Relaxed structures: amorphous Sn74Ga14Ge6W6 oxide

A learned potential made each cell by melting and quenching, and DFT then relaxed it at 0 K.

A cell of the glass, with its volume free (Ga4Ge2O66Sn25W2), relaxed in r2SCAN+rVV10:
99
Lattice="10.7334 0 0 0 10.7334 0 0 0 10.7334" pbc="T T T"
O 4.853 0.858 0.021
O 6.333 3.88 0.168
Sn 3.379 7.747 0.437
O 10.16 10.084 0.363
O 2.719 3.353 0.744
Sn 0.411 6.354 0.78
O 4.978 6.597 0.837
O 7.604 9.385 0.946
O 0.141 2.022 0.956
O 1.556 8.451 1.033
O 4.673 9.094 1.249
Ga 6.411 7.823 1.341
Ge 4.652 0.091 1.61
Sn 7.017 2.618 1.756
O 4.948 2.748 1.774
O 8.699 3.817 1.971
Sn 0.581 9.773 2.123
O 3.057 0.613 2.153
O 1.654 5.978 2.207
O 7.118 6.004 2.156
O 6.209 0.625 2.31
O 8.592 1.272 2.302
O 9.737 6.555 2.332
Sn 3.191 2.64 2.663
Sn 7.814 10.155 2.813
Sn 10.143 2.397 3.023
W 8.549 5.431 3.036
O 9.552 9.185 2.985
O 6.795 8.386 3.132
O 1.338 2.955 3.253
O 0.269 0.532 3.472
O 6.898 3.266 3.74
O 3.339 4.434 3.687
O 10.144 4.372 3.818
Sn 1.306 4.937 3.785
O 1.052 8.722 3.936
O 4.906 9.99 3.973
O 3.822 7.301 4.085
O 4.012 1.896 4.41
Sn 5.585 8.136 4.66
O 8.328 5.958 4.757
Sn 10.24 9.829 4.874
O 8.244 10.466 4.949
O 9.325 2.259 5.025
O 2.456 10.432 5.095
W 4.096 0.326 5.22
O 5.83 6.144 5.207
Sn 3.956 5.448 5.281
O 1.81 6.069 5.31
Sn 2.422 8.149 5.291
Sn 7.3 2.375 5.434
O 6.022 0.792 5.935
O 9.745 8.247 5.938
O 1.253 2.719 6.192
O 6.858 8.348 6.236
O 4.241 8.965 6.153
O 4.207 3.909 6.484
O 0.007 0.176 6.626
Sn 7.372 6.021 6.569
O 7.209 3.937 6.737
Sn 10.222 2.137 6.865
O 3.576 6.656 6.917
O 3.621 0.939 7.031
O 1.445 8.567 6.978
Sn 7.335 10.206 6.964
O 8.146 1.492 7.241
Sn 2.848 2.842 7.318
Ge 10.539 7.605 7.359
O 9.007 6.543 7.644
Ga 4.922 8.055 7.729
O 6.059 6.566 8.004
O 0.661 6.215 8.067
O 9.607 3.497 8.187
O 5.651 9.78 8.226
Sn 1.027 10.208 8.273
O 1.849 4.093 8.57
Sn 2.68 5.969 8.586
Sn 7.553 2.941 8.711
O 8.286 10.015 8.692
O 5.62 2.243 8.757
O 10.497 8.758 8.779
Sn 4.384 0.429 8.866
Ga 9.705 5.313 8.982
O 0.245 1.339 9.067
O 3.056 2.072 9.237
O 7.807 4.881 9.206
O 3.838 7.673 9.21
O 2.695 10.105 9.264
O 4.341 4.84 9.397
Sn 6.104 5.766 9.926
Sn 8.742 8.715 10.117
Sn 1.194 3.002 10.216
O 9.68 6.928 10.338
O 7.081 7.452 10.332
O 8.066 1.928 10.426
Sn 4.517 3.063 10.451
O 10.689 4.593 10.5
O 2.127 6.326 10.464
Ga 9.658 1.071 10.633

A cell of the glass, with its volume free (Ga6Ge2O69Sn25W2), relaxed in r2SCAN+rVV10:
104
Lattice="10.9985 0 0 0 10.9985 0 0 0 10.9985" pbc="T T T"
Ga 6.087 1.38 0.13
O 2.19 6.228 0.233
O 9.153 10.143 0.315
O 7.796 4.008 0.44
O 5.01 4.67 0.459
Sn 10.175 8.394 0.532
O 2.779 10.08 0.708
O 1.538 2.219 0.9
Sn 3.343 3.521 0.925
Ga 5.564 9.245 1.125
O 4.405 1.914 1.213
O 4.309 7.706 1.335
Sn 2.386 8.13 1.269
O 6.883 6.648 1.5
Ga 3.547 0.396 1.72
O 7.142 1.474 1.653
O 9.678 1.771 1.967
O 0.535 7.704 2.001
Sn 8.552 0.031 2.06
Sn 5.144 5.854 2.128
O 9.174 7.557 2.126
O 7.231 9.39 2.065
Sn 8.131 3.407 2.298
O 3.313 4.914 2.385
O 4.904 10.43 2.5
Sn 0.555 1.485 2.625
O 9.832 4.534 2.566
O 10.67 10.355 2.592
O 2.334 0.599 3.13
O 6.273 4.379 3.06
O 1.733 3.117 3.2
Sn 7.462 7.719 3.221
O 2.29 8.925 3.25
Sn 10.224 6.261 3.387
O 5.479 7.215 3.629
Ge 0.495 9.043 3.565
O 7.806 0.181 3.941
Ga 5.914 0.254 3.871
O 1.256 5.916 3.918
O 7.952 2.796 4.185
W 2.292 4.47 4.219
O 5.117 1.825 4.281
O 8.372 6.271 4.415
O 10.489 7.941 4.453
O 10.801 1.56 4.55
Sn 2.893 10.415 4.732
Sn 5.857 3.523 4.91
O 3.994 4.557 4.859
O 7.05 8.788 4.92
O 4.81 10.144 5.042
O 0.966 10.022 5.072
Sn 8.862 1.416 5.308
Sn 5.188 8.057 5.497
O 1.428 3.868 5.672
O 3.216 8.205 5.841
O 9.337 10.314 5.83
O 2.567 1.039 6.003
O 7.196 4.074 6.241
Sn 0.714 2.073 6.319
O 5.819 6.366 6.272
Sn 7.742 5.978 6.396
O 7.415 0.934 6.622
O 9.818 2.902 6.589
Sn 7.682 9.594 6.691
Sn 0.011 9.765 6.863
O 4.991 2.813 7.064
O 0.49 7.771 7.109
O 8.49 7.767 7.093
O 5.803 8.935 7.253
O 10.858 0.662 7.444
Sn 2.469 7.976 7.644
Sn 3.514 1.632 7.712
O 9.341 5.571 7.687
O 1.878 9.931 7.778
O 1.743 2.672 7.957
Sn 6.538 1.961 8.14
O 5.097 0.441 8.168
O 2.718 6.074 8.326
Sn 9.5 3.734 8.417
Ga 9.86 7.385 8.359
O 7.651 10.023 8.639
O 10.14 9.356 8.68
O 7.563 3.595 8.754
Sn 5.58 9.684 9.101
O 3.593 8.82 9.227
O 0.32 6.609 9.351
Sn 9.305 0.102 9.471
O 9.947 2.09 9.48
O 6.588 5.801 9.547
O 2.829 1.045 9.563
O 0.223 4.163 9.558
W 1.651 5.503 9.69
O 7.52 1.153 9.823
Sn 2.032 10.19 9.812
Sn 1.016 2.18 9.877
O 5.497 2.733 9.891
O 2.559 3.819 10.133
O 0.375 0.261 10.239
O 9.062 7.351 10.234
Ge 6.472 4.224 10.281
O 6.221 8.436 10.523
Ga 7.302 6.987 10.704
O 1.024 8.624 10.707
O 5.303 10.708 10.88

A cell of the glass, with its volume free (Ga4Ge2O66Sn25W2), relaxed in r2SCAN+rVV10:
99
Lattice="11.002 0 0 0 11.002 0 0 0 11.002" pbc="T T T"
O 8.012 2.6 0.083
O 7.605 5.793 0.109
Sn 4.123 7.213 0.191
Sn 2.618 10.403 0.251
Sn 6.528 4.105 0.508
O 2.673 1.456 0.628
O 6.718 10.546 0.591
O 10.941 8.391 0.724
O 4.913 5.474 0.836
O 1.06 4.04 0.872
Ga 7.43 1.17 1.077
O 5.744 2.307 1.109
Sn 0.865 2.12 1.434
Sn 9.698 9.783 1.42
O 2.546 6.633 1.49
O 8.235 8.355 1.517
O 9.801 5.358 1.646
Sn 0.672 5.924 1.699
O 4.336 8.432 1.848
Sn 6.295 8.956 1.757
O 0.123 0.282 1.855
Sn 4.019 2.211 2.08
Sn 8.191 6.342 2.078
O 2.23 9.925 2.153
O 8.509 0.541 2.393
O 7.002 4.611 2.436
O 6.387 7.113 2.806
O 10.609 2.584 2.998
O 4.019 3.924 2.99
Sn 2.658 8.096 2.959
O 4.513 0.544 3.119
O 2.21 1.968 3.05
Sn 5.208 5.454 3.069
O 0.698 7.576 3.075
O 9.791 9.689 3.549
O 6.738 9.814 3.597
Sn 10.136 0.707 3.655
Sn 2.552 0.13 3.815
O 0.615 5.14 3.752
O 8.931 7.105 3.913
O 3.607 6.523 3.97
O 6.536 2.2 4.31
Ga 5.943 0.48 4.37
O 3.279 9.338 4.482
Sn 8.264 8.935 4.616
Sn 10.694 3.618 4.741
O 8.899 4.424 4.654
Sn 10.778 6.754 4.717
O 0.794 0.214 4.788
O 5.819 5.183 5.051
O 9.524 1.812 5.235
Sn 7.293 3.636 5.462
O 1.606 7.541 5.551
O 3.232 0.761 5.674
Ge 3.116 6.655 5.652
O 1.122 2.772 5.921
O 5.73 10.601 5.934
O 10.185 8.204 6.048
O 10.905 5.322 6.249
O 7.416 7.946 6.183
O 8.604 10.223 6.25
O 4.399 7.644 6.372
Sn 4.028 9.819 6.417
Sn 6.127 6.485 6.615
Ga 8.883 0.979 6.733
W 1.651 1.194 6.697
O 2.791 5.294 6.679
Ga 0.777 8.718 6.939
O 7.49 2.307 6.994
O 7.45 5.02 7.041
O 2.092 9.993 7.056
O 0.036 0.642 7.447
Ge 1.184 5.464 7.465
Sn 8.731 8.641 7.675
O 2.477 1.653 8.117
O 1.181 7.178 8.106
O 4.738 9.72 8.33
O 10.555 9.247 8.48
O 8.949 1.092 8.575
O 1.104 4.197 8.606
O 6.057 6.726 8.559
O 9.13 7.008 8.703
O 7.411 9.479 8.904
Sn 7.615 2.483 9.044
Sn 7.716 5.676 9.073
O 9.117 4.105 9.177
O 6.299 0.904 9.32
Sn 10.569 0.376 9.475
O 6.373 4.01 9.47
W 5.886 10.177 9.655
Sn 0.59 8.022 9.918
O 1.147 10.314 10.009
Sn 10.88 4.165 10.149
O 2.65 8.341 10.392
O 0.013 2.124 10.495
O 0.41 6.105 10.578
O 5.767 8.349 10.76
O 4.422 10.657 10.751
O 9.249 10.716 10.767

A cell of the glass, with its volume free (Ga4Ge2O64Sn24W2), relaxed in r2SCAN+rVV10:
96
Lattice="10.7564 0 0 0 10.7564 0 0 0 10.7564" pbc="T T T"
Sn 9.466 2.319 0.02
Sn 1.179 10.161 0.227
Ga 6.198 0.67 0.253
Ge 7.644 8.778 0.668
Sn 4.439 8.356 0.788
O 0.085 1.166 0.911
O 3.711 6.4 1.083
O 4.859 10.353 1.121
O 2.76 2.981 1.195
O 10.388 5.919 1.247
O 6.28 7.702 1.277
O 5.642 4.326 1.38
W 3.913 4.659 1.371
O 7.769 10.402 1.419
O 0.33 9.022 1.536
O 2.339 0.361 1.772
O 9.002 3.137 1.796
O 6.273 1.627 1.999
O 8.484 7.955 2.134
Sn 1.344 1.978 2.423
Sn 7.115 3.371 2.521
O 7.881 5.315 2.538
O 3.663 8.67 2.661
Sn 3.983 10.708 2.904
Sn 9.809 5.014 3.016
Ga 7.078 6.952 2.952
O 3.434 4.576 3.089
Sn 10.078 8.59 3.096
Sn 7.355 0.253 3.298
O 0.519 3.65 3.302
O 3.533 1.715 3.819
O 5.374 6.679 3.754
O 10.624 6.696 3.811
O 0.408 1.088 3.95
O 5.712 10.086 3.866
O 7.967 2.012 4.018
O 5.986 4.019 4.036
O 8.924 9.983 4.152
Sn 4.286 8.163 4.521
Ga 4.447 5.203 4.603
O 7.835 7.473 4.574
O 0.588 9.066 4.635
O 9.006 4.124 4.726
O 3.315 9.882 4.847
Sn 10.103 2.47 4.865
O 2.953 6.674 4.912
Ge 4.071 2.178 5.458
Sn 0.985 7.249 5.517
O 3.449 3.862 5.628
Sn 7.017 3.753 5.742
O 5.732 2.177 5.905
Sn 9.968 10.029 5.944
O 9.287 1.193 6.212
O 5.629 5.349 6.178
Sn 6.92 6.962 6.186
O 5.318 8.241 6.318
O 0.692 2.972 6.369
O 0.633 5.648 6.565
O 10.03 8.066 6.598
O 3.17 1.36 6.738
O 8.128 5.409 6.666
Sn 2.804 10.159 6.7
O 0.902 0.001 6.878
O 2.085 8.262 6.949
Sn 2.114 4.496 6.964
O 6.454 0.1 7.509
O 7.718 3.054 7.548
Sn 0.908 1.691 7.914
O 3.22 5.922 7.905
O 9.102 10.107 7.86
Sn 8.068 1.096 8.04
O 7.392 7.829 7.956
Sn 5.811 9.151 8.248
O 3.817 9.624 8.308
O 2.183 3.169 8.477
Sn 8.016 4.858 8.543
Sn 9.513 8.271 8.552
O 9.94 1.84 8.847
O 9.646 6.189 8.921
Sn 2.492 7.878 8.905
Ga 4.629 5.632 9.052
O 6.319 5.211 9.326
O 0.64 8.957 9.257
O 4.557 7.496 9.509
O 1.897 0.844 9.581
O 1.397 6.317 9.831
O 5.029 1.65 9.919
Sn 3.254 2.335 10.026
O 7.764 1.428 10.089
O 9 4.208 10.11
O 6.467 9.573 10.13
O 3.778 4.345 10.181
W 10.704 5.392 10.343
O 8.938 8.309 10.402
O 0.571 3.739 10.565
O 2.701 8.844 10.7

A cell of the glass, with its volume free (Ga6Ge2O69Sn25W2), relaxed in r2SCAN+rVV10:
104
Lattice="11.132 0 0 0 11.132 0 0 0 11.132" pbc="T T T"
Sn 1.113 0.067 0.024
Sn 0.79 5.235 0.012
O 10.527 1.188 0.169
O 8.279 10.422 0.176
Sn 6 5.556 0.468
O 10.273 4.143 0.598
O 0.168 9.548 0.771
O 3.838 6.455 0.866
O 8.15 2.595 1.228
O 2.033 4.419 1.337
Sn 8.936 0.702 1.359
Sn 3.374 2.855 1.39
O 5.317 3.833 1.436
O 1.082 6.82 1.383
W 10.777 7.951 1.433
O 2.29 0.779 1.493
Ga 6.311 2.156 1.542
O 9.001 7.557 1.6
O 6.027 7.29 1.696
O 3.74 9.004 1.788
O 4.709 1.423 2.175
Sn 9.08 4.197 2.177
O 7.175 0.609 2.45
O 7.432 5.234 2.39
Sn 3.771 10.873 2.575
Sn 4.14 7.212 2.713
O 10.086 11.12 2.693
Sn 7.528 7.146 3.055
Ga 1.668 4.763 3.161
O 10.85 4.958 3.163
O 10.908 8.232 3.201
O 3.079 3.409 3.285
O 9.074 2.972 3.739
O 2.537 6.366 3.699
O 0.655 2.157 3.816
O 8.091 8.94 3.788
O 5.228 10.016 3.969
Sn 7.142 10.688 4.096
O 2.897 0.356 4.225
O 5.437 7.24 4.237
Ga 10.551 0.834 4.258
O 8.462 6.346 4.614
Ga 10.024 9.168 4.591
O 0.381 10.367 4.687
Sn 10.587 3.703 4.8
Sn 2.407 2.37 4.87
O 2.958 8.57 5.02
O 8.983 10.953 4.965
O 1.426 4.231 5.102
Ga 1.773 7.088 5.261
O 4.216 2.434 5.635
O 0.19 7.919 5.735
Sn 4.92 8.603 5.669
Sn 2.096 10.333 5.662
O 6.771 0.375 5.911
O 10.276 2.006 5.895
O 10.137 5.03 6.286
Sn 8.967 6.749 6.42
O 9.184 8.824 6.447
O 1.704 1.059 6.451
Sn 5.1 1.114 6.713
O 6.602 8.842 6.678
O 4.08 10.358 6.659
Ga 8.551 10.79 6.795
O 1.931 6.197 6.88
O 10.518 10.861 7.103
O 4.68 7.186 7.235
Ge 0.088 1.44 7.317
O 1.792 9.503 7.528
Sn 10.98 8.932 7.626
O 1.041 3.115 7.653
Sn 0.408 5.092 7.741
O 6.33 2.267 7.805
O 7.679 6.366 7.925
O 10.353 6.995 8.044
O 3.674 4.163 8.215
O 3.969 1.147 8.401
Sn 3.362 6.094 8.358
Sn 6.241 7.923 8.448
O 7.856 10.804 8.473
O 10.062 1.662 8.593
Sn 3.222 10.413 8.746
Sn 2.569 2.697 9.062
O 10.088 4.691 9.117
O 1.59 0.707 9.268
O 1.588 5.499 9.343
O 2.787 7.722 9.341
O 4.968 9.399 9.382
O 10.392 9.53 9.452
W 6.483 2.651 9.56
Sn 8.971 6.383 9.639
O 7.931 8.272 9.614
Ge 8.691 9.909 9.72
O 8.19 2.962 9.756
O 5.773 4.22 9.946
O 5.367 6.85 9.988
Sn 10.214 2.865 10.101
O 1.055 3.208 10.363
O 3.691 2.46 10.661
O 2.729 9.967 10.658
O 10.545 6.828 10.822
Sn 3.934 8.222 10.843
O 6.202 1.448 10.866
O 7.871 5.535 10.987

A cell of the glass, with its volume free (Ga4Ge2O66Sn25W2), relaxed in r2SCAN+rVV10:
99
Lattice="10.8948 0 0 0 10.8948 0 0 0 10.8948" pbc="T T T"
Sn 4.372 3.97 0.116
O 6.27 4.609 0.344
O 1.281 2.462 0.419
O 2.167 7.352 0.373
O 5.256 0.219 1.058
Sn 0.832 0.36 1.066
Ga 3.649 1.323 1.089
O 0.554 9.211 1.248
O 6.285 7.436 1.509
O 0.064 4.657 1.605
O 3.826 3.105 1.835
O 8.235 10.2 1.966
Ga 1.712 7.974 2.131
Sn 6.542 5.302 2.227
O 9.124 7.341 2.246
O 2.578 0.365 2.256
O 4.448 5.762 2.252
Sn 6.523 0.215 2.538
O 10.713 1.189 2.531
O 8.369 4.585 2.697
W 9.034 8.969 3.036
O 0.796 6.814 3.139
O 7.338 1.903 3.245
Sn 10.071 5.733 3.151
O 3.116 8.535 3.168
O 5.448 9.514 3.222
Sn 4.89 7.526 3.409
O 4.937 1.09 3.488
Sn 3.752 4.331 3.614
O 5.71 3.95 3.689
O 10.54 9.614 3.702
O 1.888 3.966 3.78
O 6.602 6.514 3.845
Sn 3.634 10.429 3.764
Ga 8.668 3.078 3.933
O 10.186 4.115 4.348
Sn 0.176 0.706 4.427
O 7.949 8.985 4.423
O 3.784 6.224 4.702
O 2.005 0.14 4.796
O 9.326 1.532 4.842
Sn 5.955 2.231 4.847
O 9.118 6.715 5.033
O 4.111 2.666 5.448
O 5.446 8.134 5.413
Sn 0.949 4.11 5.515
O 7.568 3.383 5.596
Sn 7.234 7.206 5.627
O 6.742 0.534 5.834
O 0.837 6.106 5.821
O 4.141 10.67 5.765
O 0.995 2.167 5.863
O 1.845 8.519 5.995
O 10.338 10.497 6.152
Sn 2.862 1.312 6.335
Sn 2.763 6.799 6.337
Sn 8.609 0.597 6.498
O 2.7 4.585 6.494
Ga 10.127 6.503 6.576
Sn 5.366 9.561 6.865
O 9.843 4.749 7.07
O 7.153 5.727 7.067
Ge 8.263 3.99 7.164
O 7.244 8.662 7.167
Sn 0.699 9.386 7.286
O 9.023 2.256 7.6
O 4.094 8.159 7.635
O 1.704 0.185 7.686
O 10.009 8.016 7.657
O 3.097 2.267 8.103
O 5.239 0.12 8.189
O 2.45 6.341 8.342
Sn 2.728 4.302 8.447
O 8.606 10.735 8.378
O 7.522 3.848 8.758
O 0.9 3.384 8.865
Sn 8.34 8.751 8.884
O 4.713 4.326 8.951
Sn 6.391 5.442 9.086
O 1.422 8.738 9.085
Sn 1.611 1.47 9.271
Sn 3.287 7.833 9.502
Sn 8.975 1.651 9.555
O 7.379 7.071 9.713
Sn 5.745 0.347 10.033
O 10.702 0.675 10.047
O 4.929 6.654 10.003
O 0.081 5.81 10.088
O 6.903 9.48 10.18
O 4.45 2.024 10.408
O 9.543 8.688 10.408
O 9.721 3.302 10.492
O 2.504 4.566 10.498
Sn 0.33 7.781 10.487
O 4.479 9.076 10.523
O 2.424 0.281 10.649
O 7.365 1.38 10.577
Ge 5.97 8.002 10.757
W 0.415 4.103 10.851
